Computed properties of NbRuMo4 (Cmmm)

This crystal was built from NbWMo4 (Cmmm; itself a constructed crystal) by replacing W by Ru.

Method
Structure relaxed by r2SCAN in a DFT program. Relaxed separately: the hybrid HSE06.

Computing times, on virtual CPUs of a shared AMD EPYC server
Method | k-points | One run
r2SCAN | 9×9×8 | 46 s on 1 CPU
r2SCAN+rVV10+SOC | 9×9×8 | 68 s on 2 CPUs
HISS | 7×7×7 | 42 s on 4 CPUs
HSE06 | 7×7×7 | 42 s on 4 CPUs
PBEsol+DMFT (w2dynamics) | 8×8×8 | not given
One run is the wall time to compute the 6-atom cell from scratch, at fixed geometry with those k-points, plus any analysis of its bands, orbitals and charges, which differs between methods. DMFT's k-points and times are for primitive cells, which can have fewer atoms, and one run covers its bands and all the iterations of its loop.

The plasma energy is the unscreened one, from the bands' slopes on the Fermi surface, which was sampled on a fine grid of its own, and not on the k-mesh. It is not the plasmon's energy, which is shifted by transitions between bands. Among metals that have been measured, Drude fits to optical data mostly come within 10% of such values for simple and noble metals. They are up to about 40% lower for transition metals and their compounds, and lower still for strongly correlated ones. The mean over directions is a root mean square. The resistivity is only the part that phonons cause in a perfect, ordered crystal, by the Boltzmann equation with harmonic phonons and no thermal expansion. In tests, half of 74 compounds measured 1.1 to 2 times r2SCAN's value, or 1.2 to 2.1 times PBEsol's, in part from their defects. A quarter measured more, carbides often several times as much, and a few about a third less than was computed. The mean over directions is the inverse of the mean conductivity, and is near a polycrystal's value. HSE06 tends to make a metal's bands too wide and its moments too large, so a GGA is often nearer to measurement.

Structure
data_NbRuMo4
_symmetry_space_group_name_H-M 'Cmmm'
_symmetry_Int_Tables_number 65
_cell_length_a 4.459
_cell_length_b 9.449
_cell_length_c 4.461
_cell_angle_alpha 90
_cell_angle_beta 90
_cell_angle_gamma 90
loop_
_atom_site_label
_atom_site_fract_x
_atom_site_fract_y
_atom_site_fract_z
Nb1 0 0 0
Mo1 0 0.3292 0
Mo2 0 0.1703 0.5
Ru1 0 0.5 0.5

Stability
At 0 K, r2SCAN finds no imaginary vibration in a supercell of 162 atoms. In r2SCAN it is unstable against its elements.

Properties
Formation energy (eV/atom): r2SCAN gives 0.030, HSE06 gives 0.032
Volume per atom (Å³): r2SCAN gives 15.66, HSE06 gives 15.43
Resistivity from phonons at 300 K (mean over directions), in μΩ cm: r2SCAN gives 21.38
Drude plasma energy (mean over directions), in eV: r2SCAN gives 6.36

It has no band gap in r2SCAN, and the states at the Fermi level are mainly Mo d and Ru d. It has none in HISS or HSE06 either. Dynamical mean-field theory (PBEsol+DMFT in w2dynamics; U = 3.2 eV and J = 0.53 eV on Mo d; U = 3 eV and J = 0.48 eV on Nb d; U = 4.7 eV and J = 0.62 eV on Ru d) describes the paramagnet at 600 K. Such results depend on U and J. The paramagnet is a Fermi liquid. It has a mass enhancement of 1.1 and no large unscreened d moment.